Relaxed point defects in CdLi4Ge2Te2Se5 (P1)

Each is one defect in a periodic cell, named by the atoms that it adds and removes. Nearby atoms may have rearranged, and its site needn't be the most stable one. Unless it was free, the lattice is the bulk crystal's, which may come from another functional.

Te in place of one Li atom (Cd4Ge8Li15Se20Te9, charge +1), loosely relaxed in r2SCAN+rVV10:
56
Lattice="-3.6736 -5.029 9.2052 2.2234 -10.914 0.0476 8.3484 6.0873 9.0849" pbc="T T T"
Cd 0.101 0.01 0.197
Li 1.121 -3.715 1.583
Se -0.199 -1.681 2.228
Ge 2.066 -7.563 2.539
Se 0.82 -5.675 3.096
Li 1.139 -0.817 4.146
Te 4.731 -3.736 4.525
Te 2.074 -9.279 4.578
Li 1.929 -4.708 5.08
Li 4.439 0.874 5.101
Li -0.497 -10.138 5.319
Se -1.368 -7.869 5.936
Se 1.21 -2.468 5.981
Se 5.63 -7.943 6.116
Ge 3.312 -8.126 6.58
Ge -1.022 -2.732 6.641
Ge 6.014 -2.51 6.586
Se 2.181 -6.134 7.101
Se 4.746 -0.595 7.095
Se -0.064 -11.721 7.219
Li -0.111 -6.854 7.832
Li 7.136 -6.737 7.779
Li 2.445 -1.315 7.792
Te 5.949 -4.343 8.383
Te 3.515 -9.851 8.484
Te -0.955 -4.373 8.635
Cd 3.265 -4.731 9.127
Cd 5.975 0.636 9.179
Cd 0.953 -10.579 9.398
Se 9.318 -2.592 9.842
Se -0.218 -8.211 9.963
Se 7.023 -8.008 9.969
Se 2.161 -2.446 10.05
Li 4.602 -8.432 10.462
Li 7.101 -3.37 10.647
Li -0.132 -3.127 10.953
Se 5.883 -1.228 11.086
Se 3.24 -6.475 11.171
Se 0.653 -12.045 11.569
Ge 1.01 -7.05 11.583
Ge 3.636 -1.476 11.625
Ge 8.111 -6.978 11.815
Se 5.201 -10.167 12.226
Se -0.283 -5.287 12.364
Se 6.835 -5.113 12.384
Li 6.981 -0.239 13.097
Li 4.486 -5.576 13.158
Te 3.001 -10.858 13.691
Te 3.333 -3.023 13.737
Te 5.929 2.234 13.806
Li 5.554 -9.41 14.649
Se 4.503 -7.196 15.037
Ge 4.799 -2.055 15.749
Se 3.597 -0.146 16.422
Li 5.945 -6.328 16.901
Te 4.908 -3.852 17.574

Te in place of one Li atom (Cd4Ge8Li15Se20Te9, charge +3), loosely relaxed in r2SCAN+rVV10:
56
Lattice="-3.6736 -5.029 9.2052 2.2234 -10.914 0.0476 8.3484 6.0873 9.0849" pbc="T T T"
Li 1.142 -3.777 1.562
Se -0.172 -1.731 2.126
Ge 2.009 -7.541 2.585
Se 0.817 -5.65 3.156
Li 1.122 -0.806 4.015
Te 2.195 -9.269 4.55
Te 4.55 -3.7 4.631
Li 1.879 -4.596 5.119
Li -0.462 -9.95 5.264
Li 4.662 0.954 5.266
Se 5.797 -7.803 5.85
Se 1.045 -2.394 5.947
Se -1.31 -7.711 6.099
Ge 3.583 -8.125 6.478
Ge -1.194 -2.553 6.495
Ge 5.977 -2.576 6.578
Se 2.375 -6.157 7.004
Se -0.237 -11.615 7.184
Se 4.741 -0.649 7.156
Li 7.136 -6.797 7.737
Li 2.387 -1.269 7.692
Li 0.209 -6.926 7.899
Te 8.537 1.189 8.384
Te 3.651 -9.763 8.468
Te -1.156 -4.453 8.485
Te 6.161 -4.325 8.458
Cd 0.996 -10.261 9.083
Cd 3.651 -5.257 9.103
Cd 5.902 0.685 9.175
Cd 10.281 -4.845 9.295
Se 2.568 -2.791 9.821
Se 9.262 -2.503 9.875
Se -0.22 -8.095 10.035
Se 6.949 -7.976 9.997
Li 4.703 -8.695 10.763
Te 0.028 -3.162 10.759
Li 6.991 -3.141 10.755
Se 5.695 -1.041 11.214
Se 0.565 -11.82 11.292
Se 3.353 -6.648 11.314
Ge 1.137 -7.22 11.737
Ge 8.125 -6.924 11.761
Ge 3.499 -1.557 11.781
Se 4.292 -10.692 12.211
Se 6.912 -5.04 12.359
Se -0.106 -5.298 12.487
Li 4.699 -5.726 13.239
Li 6.967 -0.197 13.195
Li 2.081 -11.185 13.258
Te 5.799 2.266 13.72
Te 3.557 -3.245 13.769
Li 5.301 -9.58 14.265
Se 4.492 -7.366 15.058
Ge 4.825 -2.04 15.769
Se 3.55 -0.112 16.226
Li 5.803 -6.309 16.873

Te in place of one Li atom (Cd4Ge8Li15Se20Te9, charge -1), loosely relaxed in r2SCAN+rVV10:
56
Lattice="-3.6736 -5.029 9.2052 2.2234 -10.914 0.0476 8.3484 6.0873 9.0849" pbc="T T T"
Cd 0.164 0.029 0.229
Li 1.11 -3.765 1.592
Se -0.149 -1.708 2.218
Ge 2.039 -7.516 2.612
Se 0.825 -5.625 3.226
Li 1.195 -0.728 4.118
Te 4.81 -3.758 4.357
Te 2.015 -9.279 4.606
Li 4.726 1.13 4.932
Li 2.158 -4.549 5.07
Li -0.582 -10.06 5.273
Se -1.267 -7.765 6.027
Se 1.138 -2.389 5.967
Ge 5.935 -2.577 6.422
Se 5.534 -8.27 6.503
Ge -1.098 -2.677 6.614
Ge 3.179 -8.193 6.705
Se 4.753 -0.575 6.907
Se 2.163 -6.096 7.075
Se -0.192 -11.676 7.159
Li 7.177 -6.655 7.614
Li 2.437 -1.203 7.753
Li -0.121 -6.658 7.932
Te 5.947 -4.335 8.323
Te 8.572 1.169 8.37
Te 3.253 -9.908 8.638
Te -0.937 -4.169 8.718
Cd 5.884 0.643 9.026
Cd 3.315 -4.82 9.137
Cd 0.632 -10.462 9.407
Se 7.01 -7.973 9.906
Se 9.329 -2.586 9.907
Se -0.326 -8.018 10.011
Se 2.31 -2.488 9.974
Li 4.587 -8.514 10.536
Li 7.048 -3.326 10.578
Se 5.956 -1.136 11.018
Li 0.066 -2.844 11.084
Se 3.172 -6.49 11.18
Se 0.591 -11.933 11.577
Ge 3.728 -1.527 11.616
Ge 8.145 -6.996 11.76
Ge 0.899 -6.937 11.753
Se 4.962 -10.404 12.239
Se 6.876 -5.116 12.305
Se -0.305 -5.014 12.324
Li 4.657 -5.89 13.086
Li 6.957 -0.21 13.111
Te 3.784 -3.263 13.634
Te 5.844 2.243 13.773
Te 3.103 -11.774 13.951
Li 5.394 -9.583 14.551
Se 4.52 -7.314 15.09
Ge 4.879 -2.062 15.729
Se 3.705 -0.143 16.427
Li 5.875 -6.353 16.933

Te in place of one Li atom (Cd4Ge8Li15Se20Te9, charge -3), relaxed in r2SCAN+rVV10:
56
Lattice="-3.6736 -5.029 9.2052 2.2234 -10.914 0.0476 8.3484 6.0873 9.0849" pbc="T T T"
Cd 2.261 -10.75 0.262
Li 1.075 -3.71 1.614
Se -0.149 -1.599 2.214
Ge 2.124 -7.532 2.684
Se 0.975 -5.572 3.256
Li 1.145 -0.583 4.121
Se 5.774 -8.331 4.632
Te 4.675 -4.049 4.565
Te 2.091 -9.114 4.726
Li 4.972 0.604 5.006
Li -0.439 -9.976 5.273
Li 1.968 -4.504 5.328
Se 1.029 -2.27 5.969
Se -1.234 -7.723 6.058
Ge 3.754 -7.713 6.624
Ge 5.917 -2.848 6.615
Ge -1.153 -2.711 6.655
Te 4.632 2.932 6.888
Se 4.694 -0.886 7.007
Se -0.302 -11.728 7.095
Se 2.056 -5.907 7.327
Li 2.359 -1.336 7.877
Li -0.101 -6.711 8.03
Te 3.524 -9.824 8.423
Te 8.506 1.233 8.39
Te 6.1 -4.579 8.503
Te -1.005 -4.243 8.742
Cd 5.725 0.826 8.832
Cd 0.936 -10.448 9.073
Cd 3.4 -4.895 9.296
Se -0.278 -8.26 9.997
Se 9.23 -2.476 9.995
Se 6.943 -7.854 10.052
Se 2.286 -2.588 10.113
Li 4.646 -8.751 10.602
Li 6.919 -3.19 10.7
Se 5.791 -0.944 11.003
Se 0.649 -12.108 11.138
Li 0.073 -3.207 11.189
Se 3.247 -6.747 11.282
Ge 3.61 -1.451 11.716
Ge 0.994 -7.323 11.76
Ge 8.137 -6.877 11.823
Se 4.691 -10.459 12.445
Se -0.141 -5.426 12.43
Se 6.825 -5.027 12.444
Li 2.376 -11.21 12.794
Li 7.079 -0.234 13.06
Li 4.619 -5.913 13.19
Te 3.805 -3.184 13.696
Te 5.934 2.226 13.738
Li 5.606 -9.481 14.53
Se 4.451 -7.38 15.173
Ge 4.898 -1.946 15.784
Se 3.675 -0.054 16.42
Li 5.773 -6.318 17.001

Te in place of one Li atom (Cd4Ge8Li15Se20Te9, charge +2, atomic moments summing to 0.6 μB), loosely relaxed in r2SCAN+rVV10:
56
Lattice="-3.6736 -5.029 9.2052 2.2234 -10.914 0.0476 8.3484 6.0873 9.0849" pbc="T T T"
Li 1.134 -3.748 1.573
Se -0.202 -1.685 2.024
Ge 2.059 -7.515 2.569
Se 0.858 -5.633 3.174
Se 3.587 -0.336 3.431
Li 1.089 -0.809 3.935
Te 2.195 -9.265 4.526
Te 4.61 -3.773 4.633
Li 1.925 -4.571 5.147
Li -0.462 -10.02 5.186
Li 4.648 0.937 5.355
Se 5.754 -7.813 5.888
Se 1.02 -2.356 5.867
Se -1.315 -7.824 6.049
Ge 3.534 -8.136 6.502
Ge -1.208 -2.614 6.481
Ge 5.963 -2.584 6.58
Se 2.314 -6.179 7.035
Se -0.247 -11.625 7.097
Se 4.7 -0.694 7.219
Li 7.125 -6.775 7.726
Li 2.321 -1.34 7.705
Li 0.05 -6.813 7.862
Te -1.134 -4.361 8.443
Te 8.529 1.191 8.398
Te 3.591 -9.805 8.463
Te 6.135 -4.328 8.466
Cd 0.913 -10.28 9.037
Cd 3.606 -5.234 9.109
Cd 10.441 -4.782 9.161
Cd 5.906 0.662 9.191
Se 6.92 -7.995 9.935
Se 2.527 -2.771 9.923
Se 9.299 -2.497 9.876
Se -0.233 -8.072 10.019
Li 4.677 -8.716 10.72
Li 7.033 -3.127 10.731
Te 0.193 -3.068 11.184
Se 0.602 -11.77 11.289
Se 3.33 -6.672 11.3
Se 5.759 -1.036 11.257
Ge 8.111 -6.925 11.682
Ge 1.11 -7.237 11.755
Ge 3.557 -1.539 11.804
Se 4.366 -10.659 12.258
Se 6.874 -5.053 12.283
Li 4.685 -5.747 13.212
Li 7.019 -0.176 13.241
Li 2.146 -11.227 13.256
Te 5.806 2.277 13.644
Te 3.531 -3.27 13.765
Li 5.369 -9.529 14.287
Se 4.486 -7.332 15.086
Ge 4.815 -2.069 15.746
Se 3.536 -0.141 16.194
Li 5.821 -6.284 16.894

Te in place of one Li atom (Cd4Ge8Li15Se20Te9, charge -2, atomic moments summing to 0.6 μB), loosely relaxed in r2SCAN+rVV10:
56
Lattice="-3.6736 -5.029 9.2052 2.2234 -10.914 0.0476 8.3484 6.0873 9.0849" pbc="T T T"
Cd 2.292 -10.82 0.228
Li 1.118 -3.731 1.604
Se -0.162 -1.644 2.209
Ge 2.144 -7.567 2.665
Se 0.989 -5.613 3.237
Li 1.15 -0.659 4.113
Se 5.631 -8.147 4.598
Te 4.664 -3.91 4.572
Te 2.044 -9.205 4.68
Li 4.782 0.751 5.042
Li -0.501 -10.006 5.251
Li 2.009 -4.577 5.281
Se -1.27 -7.757 6.04
Se 1.081 -2.341 5.968
Ge -1.123 -2.721 6.627
Ge 5.955 -2.714 6.6
Ge 3.774 -8.047 6.688
Te 6.541 -7.807 6.987
Se 4.707 -0.761 7.037
Se -0.273 -11.738 7.067
Se 2.392 -6.047 7.239
Li 0.105 -6.765 7.893
Li 2.405 -1.401 7.883
Te 8.514 1.212 8.408
Te 6.145 -4.386 8.516
Te 3.502 -9.965 8.6
Te -0.967 -4.339 8.641
Cd 5.774 0.78 8.967
Cd 0.842 -10.425 9.073
Cd 3.513 -4.887 9.323
Se -0.25 -8.174 9.974
Se 9.286 -2.524 9.976
Se 6.942 -7.915 10.066
Se 2.301 -2.617 10.121
Li 4.644 -8.726 10.692
Li 6.997 -3.141 10.748
Se 0.653 -12.129 11.086
Li 0.033 -3.213 11.063
Se 5.783 -0.98 11.083
Se 3.258 -6.704 11.29
Ge 0.998 -7.23 11.759
Ge 8.132 -6.892 11.828
Ge 3.582 -1.462 11.752
Se -0.174 -5.34 12.398
Se 6.825 -5.036 12.394
Se 4.69 -10.459 12.485
Li 2.318 -11.068 12.717
Li 7.087 -0.221 13.083
Li 4.589 -5.791 13.197
Te 3.662 -3.175 13.75
Te 5.918 2.22 13.742
Li 5.576 -9.487 14.589
Se 4.482 -7.315 15.131
Ge 4.866 -1.976 15.794
Se 3.588 -0.13 16.457
Li 5.805 -6.322 16.995

Te in place of one Cd atom (Cd3Ge8Li16Se20Te9, charge +2), relaxed in r2SCAN+rVV10:
56
Lattice="-3.6736 -5.029 9.2052 2.2234 -10.914 0.0476 8.3484 6.0873 9.0849" pbc="T T T"
Cd 2.243 -10.827 0.093
Li 1.183 -3.739 1.642
Se -0.1 -1.615 2.089
Ge 2.24 -7.527 2.61
Se 0.938 -5.677 3.183
Li 1.197 -0.761 4.054
Te 4.669 -3.821 4.472
Te 2.202 -9.236 4.617
Li 4.438 0.955 5.041
Li 1.999 -4.562 5.17
Li -0.417 -10.074 5.263
Se 1.095 -2.353 5.936
Se 5.788 -7.805 5.956
Se -1.509 -8.02 6.195
Ge 6.069 -2.759 6.416
Ge 3.552 -8.095 6.574
Ge -1.109 -2.635 6.628
Se 4.804 -0.783 6.858
Se 2.286 -6.167 7.083
Se -0.123 -11.601 7.209
Li 2.452 -1.328 7.715
Li 7.034 -6.693 7.772
Li -0.008 -6.839 7.851
Te 8.216 1.167 8.44
Te 3.691 -9.804 8.503
Te -1.032 -4.4 8.49
Te 6.036 -4.292 8.467
Cd 3.378 -4.919 9.155
Te 5.505 0.612 9.154
Cd 1.061 -10.413 9.296
Se 2.242 -2.598 9.896
Se 9.407 -2.484 9.92
Se -0.192 -8.163 9.974
Se 6.959 -7.828 10.097
Li 7.152 -3.151 10.647
Li -0.06 -3.25 10.748
Li 4.583 -8.594 10.759
Se 0.82 -12.109 11.326
Se 3.241 -6.549 11.254
Se 5.732 -1.072 11.27
Ge 0.991 -7.071 11.722
Ge 3.364 -1.551 11.666
Ge 8.259 -6.819 11.84
Se 4.446 -10.56 12.328
Se -0.261 -5.203 12.307
Se 6.905 -4.989 12.323
Li 2.223 -11.305 13.219
Li 4.682 -5.8 13.163
Li 7.149 -0.227 13.371
Te 3.44 -3.282 13.639
Te 5.946 2.317 13.71
Li 5.562 -9.534 14.292
Se 4.607 -7.382 15.06
Ge 4.554 -2.042 15.665
Se 3.439 -0.093 16.266
Li 5.908 -6.33 16.923

Te in place of one Cd atom (Cd3Ge8Li16Se20Te9, charge +1, atomic moments summing to 0.6 μB), relaxed in r2SCAN+rVV10:
56
Lattice="-3.6736 -5.029 9.2052 2.2234 -10.914 0.0476 8.3484 6.0873 9.0849" pbc="T T T"
Li 1.15 -3.697 1.633
Se -0.147 -1.577 2.102
Ge 2.217 -7.524 2.6
Se 0.983 -5.637 3.188
Li 1.211 -0.783 4.04
Te 4.652 -3.871 4.487
Te 2.222 -9.241 4.613
Li 1.981 -4.55 5.213
Li 4.434 0.89 5.164
Li -0.36 -9.995 5.36
Se 5.773 -7.814 5.946
Se -1.41 -7.814 5.983
Se 1.088 -2.328 5.975
Ge 6.073 -2.845 6.443
Ge 3.547 -8.092 6.582
Ge -1.12 -2.64 6.649
Se 4.82 -0.89 6.922
Se 2.294 -6.16 7.117
Se -0.157 -11.617 7.248
Li -0.015 -6.838 7.835
Li 7.1 -6.818 7.791
Li 2.455 -1.355 7.804
Te 8.405 1.25 8.331
Te 3.676 -9.808 8.508
Te -1.075 -4.415 8.507
Te 6.086 -4.413 8.469
Te 5.691 0.889 8.794
Cd 3.416 -4.934 9.201
Cd 10.521 -4.725 9.162
Cd 1.053 -10.405 9.31
Se 2.21 -2.668 9.937
Se 9.325 -2.48 9.945
Se -0.199 -8.15 9.993
Se 6.95 -7.774 10.169
Li 7.023 -3.13 10.687
Li 4.632 -8.665 10.786
Li -0.074 -3.313 10.764
Se 5.626 -1.082 11.191
Se 0.801 -12.16 11.287
Se 3.269 -6.617 11.266
Ge 3.376 -1.575 11.675
Ge 1.016 -7.1 11.755
Ge 8.201 -6.75 11.895
Se 4.384 -10.611 12.336
Se -0.211 -5.224 12.368
Se 6.915 -4.903 12.467
Li 7.06 -0.181 13.079
Li 2.174 -11.35 13.19
Li 4.651 -5.751 13.181
Te 3.403 -3.273 13.692
Te 5.952 2.334 13.718
Li 5.556 -9.546 14.256
Se 4.591 -7.404 15.048
Ge 4.695 -1.991 15.58
Se 3.461 -0.112 16.229
Li 5.874 -6.358 16.927

Te in place of one Ge atom (Cd4Ge7Li16Se20Te9, charge +2), loosely relaxed in r2SCAN+rVV10:
56
Lattice="-3.6736 -5.029 9.2052 2.2234 -10.914 0.0476 8.3484 6.0873 9.0849" pbc="T T T"
Li 1.153 -3.653 1.578
Se -0.182 -1.516 2.056
Ge 2.165 -7.5 2.501
Se 0.98 -5.632 3.18
Li 1.193 -0.929 4.036
Te 2.072 -9.366 4.401
Te 4.693 -3.77 4.53
Li 2.051 -4.505 5.144
Li 4.395 0.702 5.081
Li -0.556 -10.119 5.255
Se 5.78 -7.933 5.892
Se 1.156 -2.324 6.036
Ge 5.991 -2.605 6.509
Te 3.408 -8.302 6.64
Ge -1.08 -2.669 6.592
Se 2.191 -6.134 7.116
Se 4.75 -0.68 7.096
Se -0.021 -11.604 7.207
Li -0.142 -6.949 7.794
Li 7.154 -6.811 7.759
Li 2.458 -1.325 7.936
Te -1.045 -4.446 8.447
Te 6.085 -4.386 8.37
Te 8.525 1.284 8.363
Cd 5.929 0.599 9.132
Cd 3.509 -4.971 9.197
Cd 1.022 -10.518 9.389
Te 3.814 -9.961 9.44
Se 9.313 -2.438 9.836
Se 2.225 -2.777 9.936
Se -0.162 -8.218 9.968
Se 7.014 -8.018 9.974
Li -0.086 -3.358 10.732
Li 7.053 -3.216 10.651
Li 4.913 -8.154 11.226
Se 5.714 -1.129 11.155
Se 0.783 -12.243 11.355
Se 3.202 -6.427 11.37
Ge 3.494 -1.687 11.571
Ge 0.975 -7.1 11.717
Ge 8.168 -6.891 11.704
Se 4.339 -10.627 11.954
Se -0.332 -5.265 12.287
Se 6.814 -5.08 12.297
Li 7.056 -0.196 13.068
Li 2.123 -11.264 13.195
Li 4.529 -5.541 13.306
Te 5.971 2.307 13.652
Te 3.27 -3.096 13.764
Li 5.534 -9.392 14.269
Se 6.935 -1.774 14.956
Se 4.533 -7.269 15.076
Ge 4.742 -2.001 15.682
Se 3.488 -0.058 16.165
Li 5.939 -6.176 16.865
Cd 6.851 -9.723 18.291

Te in place of one Ge atom (Cd4Ge7Li16Se20Te9, charge +1, atomic moments summing to 0.7 μB), relaxed in r2SCAN+rVV10:
56
Lattice="-3.6736 -5.029 9.2052 2.2234 -10.914 0.0476 8.3484 6.0873 9.0849" pbc="T T T"
Li 1.158 -3.753 1.564
Se -0.181 -1.641 1.987
Ge 2.152 -7.546 2.471
Se 0.988 -5.668 3.189
Li 1.176 -0.9 3.937
Te 1.967 -9.446 4.232
Te 4.673 -3.777 4.551
Li 4.47 0.795 5.114
Li -0.567 -10.089 5.222
Li 2.029 -4.539 5.178
Se -1.394 -7.848 5.92
Se 5.855 -7.871 6.003
Se 1.125 -2.317 5.954
Ge 5.985 -2.608 6.52
Te 3.434 -8.243 6.648
Ge -1.095 -2.65 6.572
Se 4.755 -0.675 7.091
Se -0.047 -11.589 7.178
Se 2.2 -6.05 7.232
Li -0.125 -6.898 7.829
Li 2.434 -1.317 7.844
Li 7.171 -6.763 7.851
Te 6.069 -4.349 8.419
Te 8.527 1.226 8.361
Te -1.055 -4.4 8.462
Te 3.75 -9.823 8.978
Cd 10.52 -4.711 9.108
Cd 5.923 0.587 9.148
Cd 3.476 -4.848 9.29
Cd 1.013 -10.478 9.356
Se 9.31 -2.431 9.754
Se -0.183 -8.184 9.997
Se 6.978 -8.05 9.993
Se 2.224 -2.629 9.982
Li -0.072 -3.31 10.746
Li 7.076 -3.168 10.664
Li 4.8 -8.413 11.102
Se 5.709 -1.107 11.189
Se 0.778 -12.195 11.347
Se 3.23 -6.519 11.328
Ge 0.984 -7.089 11.748
Ge 8.165 -6.923 11.7
Ge 3.464 -1.558 11.687
Se 4.389 -10.604 12.296
Se -0.278 -5.223 12.328
Se 6.839 -5.083 12.266
Li 7.063 -0.195 13.094
Li 2.151 -11.292 13.249
Li 4.59 -5.658 13.244
Te 3.4 -3.214 13.736
Te 5.942 2.301 13.67
Li 5.502 -9.478 14.305
Se 4.527 -7.316 15.072
Ge 4.75 -2.051 15.688
Se 3.51 -0.115 16.206
Li 5.938 -6.196 16.806

Li in place of one Se atom (Cd4Ge8Li17Se19Te8, charge +1), relaxed in r2SCAN+rVV10:
56
Lattice="-3.6736 -5.029 9.2052 2.2234 -10.914 0.0476 8.3484 6.0873 9.0849" pbc="T T T"
Li 1.062 -3.748 1.561
Se -0.25 -1.624 1.932
Ge 2.599 -7.329 2.396
Se 0.999 -5.667 3.09
Se 3.345 -0.256 3.169
Li 0.995 -0.767 3.948
Te 2.16 -9.156 4.461
Te 4.559 -3.821 4.528
Li 1.837 -4.563 5.133
Li 4.392 0.927 5.127
Li -0.438 -10.074 5.167
Se 5.666 -7.655 5.647
Li 6.958 -5.375 5.596
Se 1.06 -2.308 5.907
Ge 3.449 -8.044 6.403
Ge -1.138 -2.66 6.544
Ge 5.92 -2.647 6.514
Se -0.235 -11.678 7.146
Se 2.192 -6.149 7.079
Se 4.747 -0.684 7.065
Li 2.418 -1.341 7.734
Li 7.027 -7.04 7.809
Li -0.14 -6.837 7.817
Te 3.75 -9.72 8.365
Te -1.223 -4.402 8.44
Te 6.032 -4.404 8.412
Te 8.462 1.157 8.365
Cd 1.056 -10.079 8.729
Cd 3.366 -4.948 9.147
Cd 10.311 -4.655 9.071
Cd 5.877 0.537 9.217
Se 2.214 -2.623 9.903
Se -0.243 -8.21 10.002
Se 6.84 -8.135 10.034
Se 9.354 -2.398 9.955
Li 0.114 -3.653 10.623
Li 7.086 -3.165 10.705
Li 4.513 -8.704 10.807
Se 3.2 -6.604 11.243
Se 5.62 -1.131 11.265
Ge 0.966 -7.119 11.744
Ge 8.112 -6.947 11.664
Ge 3.371 -1.637 11.728
Se 6.823 -5.112 12.282
Se 4.232 -10.698 12.354
Li 1.673 -11.513 12.616
Li 7.176 -0.307 13.096
Li 4.609 -5.831 13.185
Te 6.012 2.241 13.608
Te 3.374 -3.359 13.706
Li 5.747 -9.596 14.14
Se 4.477 -7.53 15.016
Se 6.898 -1.82 15.059
Ge 4.671 -2.153 15.665
Se 3.371 -0.201 16.144
Li 5.765 -6.374 16.893

Li in place of one Se atom (Cd4Ge8Li17Se19Te8, charge +3), loosely relaxed in r2SCAN+rVV10:
56
Lattice="-3.6736 -5.029 9.2052 2.2234 -10.914 0.0476 8.3484 6.0873 9.0849" pbc="T T T"
Li 0.999 -3.733 1.424
Se -0.264 -1.652 2.001
Ge 1.514 -7.736 2.658
Se 0.944 -5.624 3.15
Se 3.292 -0.213 3.175
Li 1.059 -0.938 3.959
Te 4.673 -3.819 4.538
Te 2.145 -9.302 4.562
Li 2.003 -4.512 5.18
Li 4.387 0.886 5.164
Li -0.61 -10.082 5.322
Se 5.664 -7.668 5.549
Se -1.444 -7.813 6.031
Se 1.096 -2.335 5.981
Ge 3.485 -7.911 6.414
Ge 5.953 -2.544 6.474
Ge -1.103 -2.657 6.645
Se 2.099 -6.12 7.064
Se 4.732 -0.643 7.103
Se -0.161 -11.645 7.251
Li 7.038 -7.112 7.77
Li 2.415 -1.276 7.753
Li -0.285 -6.712 7.959
Te 3.79 -9.615 8.32
Te 6.052 -4.411 8.278
Te 8.405 1.194 8.311
Te -1.179 -4.188 8.725
Cd 1.111 -9.952 8.751
Cd 3.413 -4.74 8.949
Cd 10.421 -4.849 9.068
Cd 5.828 0.644 9.211
Se 9.13 -2.538 9.772
Se 2.181 -2.477 9.966
Se -0.286 -8.212 10.063
Se 6.801 -8.059 10.082
Li 0.99 -4.56 10.511
Li 6.819 -3.285 10.63
Li 4.426 -8.514 10.817
Se 3.045 -6.386 11.13
Se 5.741 -1.096 11.213
Ge 8.078 -6.919 11.727
Ge 3.503 -1.511 11.714
Ge 0.902 -7.122 11.815
Li 2.622 -12.596 12.178
Se 4.337 -10.6 12.323
Se 6.84 -5.058 12.352
Li 4.55 -5.75 13.08
Li 7.006 -0.209 13.183
Te 3.386 -3.258 13.668
Te 5.998 2.299 13.702
Li 5.708 -9.463 14.199
Li 3.227 -10.486 14.664
Se 4.498 -7.37 14.98
Ge 4.663 -2.082 15.646
Se 3.34 -0.162 16.139
Li 5.793 -6.212 16.783

Li in place of one Se atom (Cd4Ge8Li17Se19Te8, charge -1), loosely relaxed in r2SCAN+rVV10:
56
Lattice="-3.6736 -5.029 9.2052 2.2234 -10.914 0.0476 8.3484 6.0873 9.0849" pbc="T T T"
Li 1.242 -3.692 1.497
Se -0.065 -1.579 1.978
Ge 2.102 -7.601 2.432
Se 1.075 -5.591 3.122
Se 3.403 -0.184 3.218
Li 1.088 -0.689 4.012
Te 4.819 -3.86 4.441
Te 2.189 -9.136 4.488
Li 4.056 -6.772 4.697
Li -0.336 -10.026 5.127
Li 4.653 0.909 5.141
Li 2.011 -4.5 5.257
Se -1.29 -7.857 5.952
Se 1.195 -2.212 5.999
Se 5.729 -7.98 6.064
Ge 6.056 -2.687 6.5
Ge -1.024 -2.601 6.595
Ge 3.5 -8.549 6.929
Se 4.805 -0.758 7.04
Se -0.032 -11.561 7.147
Se 2.485 -6.201 7.088
Li 0.129 -6.764 7.719
Li 7.157 -6.826 7.687
Li 2.483 -1.334 8.024
Te 6.123 -4.385 8.424
Te -1.059 -4.382 8.455
Cd 3.403 -4.825 9.128
Cd 6.007 0.453 9.145
Cd 1.083 -10.428 9.302
Te 3.826 -10.054 9.468
Se 9.25 -2.433 9.655
Se -0.109 -8.089 9.916
Se 7.147 -8.063 9.919
Se 2.279 -2.67 10.104
Li 4.79 -7.907 10.49
Li 7.012 -3.098 10.657
Li -0.031 -3.315 10.775
Se 5.668 -1.07 11.236
Se 0.785 -12.173 11.317
Se 3.21 -6.332 11.372
Ge 8.277 -6.911 11.638
Ge 0.993 -7.027 11.727
Ge 3.283 -1.236 11.849
Li 2.857 -10.642 12.085
Se 6.94 -5.095 12.238
Li 7.18 -0.257 13.041
Li 4.738 -5.703 13.244
Te 6.102 2.308 13.628
Te 3.571 -3.287 13.67
Li 5.767 -9.5 14.322
Se 4.601 -7.414 14.994
Ge 4.821 -2.138 15.613
Se 3.548 -0.191 16.131
Li 5.944 -6.198 16.739
Te 4.921 -3.818 17.568
Cd 6.816 -9.733 18.241

Li in place of one Se atom (Cd4Ge8Li17Se19Te8, charge -3), loosely relaxed in r2SCAN+rVV10:
56
Lattice="-3.6736 -5.029 9.2052 2.2234 -10.914 0.0476 8.3484 6.0873 9.0849" pbc="T T T"
Li 1.085 -3.728 1.356
Se 0.076 -1.465 1.425
Ge 2.15 -7.354 2.62
Se 0.919 -5.441 3.239
Li 1.084 -0.757 3.561
Te 2.241 -9.168 4.584
Te 4.59 -3.773 4.572
Li -0.484 -10.07 5.208
Li 4.615 0.93 5.209
Li 1.933 -4.447 5.254
Se 0.861 -2.229 5.659
Se 5.858 -7.742 5.925
Se -1.425 -7.892 6.101
Ge 3.611 -8.083 6.562
Ge -1.251 -2.764 6.573
Ge 5.876 -2.575 6.561
Se 2.364 -6.125 7.116
Se 4.604 -0.679 7.148
Se -0.214 -11.669 7.177
Li 2.228 -1.418 7.631
Li 0.081 -6.822 7.846
Li 7.078 -6.703 7.877
Te 8.467 1.022 8.251
Te 3.646 -9.829 8.491
Te 5.956 -4.278 8.526
Cd 9.636 -4.849 8.557
Te -0.945 -4.323 8.599
Cd 0.972 -10.418 9.187
Cd 5.86 0.642 9.197
Cd 3.296 -4.8 9.289
Se 6.982 -8.007 9.939
Se -0.157 -8.125 9.996
Se 2.154 -2.487 10.023
Se 9.447 -2.459 9.974
Li 4.777 -8.771 10.828
Li 7.173 -3.143 10.753
Li -0.128 -3.204 10.884
Se 3.289 -6.677 11.197
Se 5.729 -1.117 11.238
Se 0.797 -11.98 11.345
Ge 8.594 -7.097 11.737
Ge 1.033 -7.082 11.767
Ge 3.488 -1.606 11.813
Se 7.113 -5.121 12.205
Se -0.152 -5.192 12.443
Se 4.622 -10.592 12.647
Li 4.885 -5.839 13.024
Li 2.25 -11.179 13.204
Li 6.993 -0.155 13.229
Te 3.543 -3.457 13.648
Te 5.47 2.037 14.095
Se 4.386 -7.36 15.006
Li 5.273 -9.74 15.062
Ge 4.47 -1.986 15.763
Li 5.889 0.267 16.059
Li 5.845 -6.47 16.88
